Relaxed structures from a DFT study of Nb5N6 (P63/mcm)

They can include metastable forms and reference structures, such as a clean host or a free molecule. Learned potentials proposed many of the starting structures, and made any amorphous part.

A crystal (Nb5N6), relaxed in rev-vdW-DF2:
{"group": "P6_3/mcm", "cell": {"a": 5.21, "c": 10.384}, "sites": [["N", "12k", 0, 0.3389, 0.6223], ["Nb", "4d", "1/3", "2/3", 0], ["Nb", "6g", 0, 0.3249, 0.25]]}
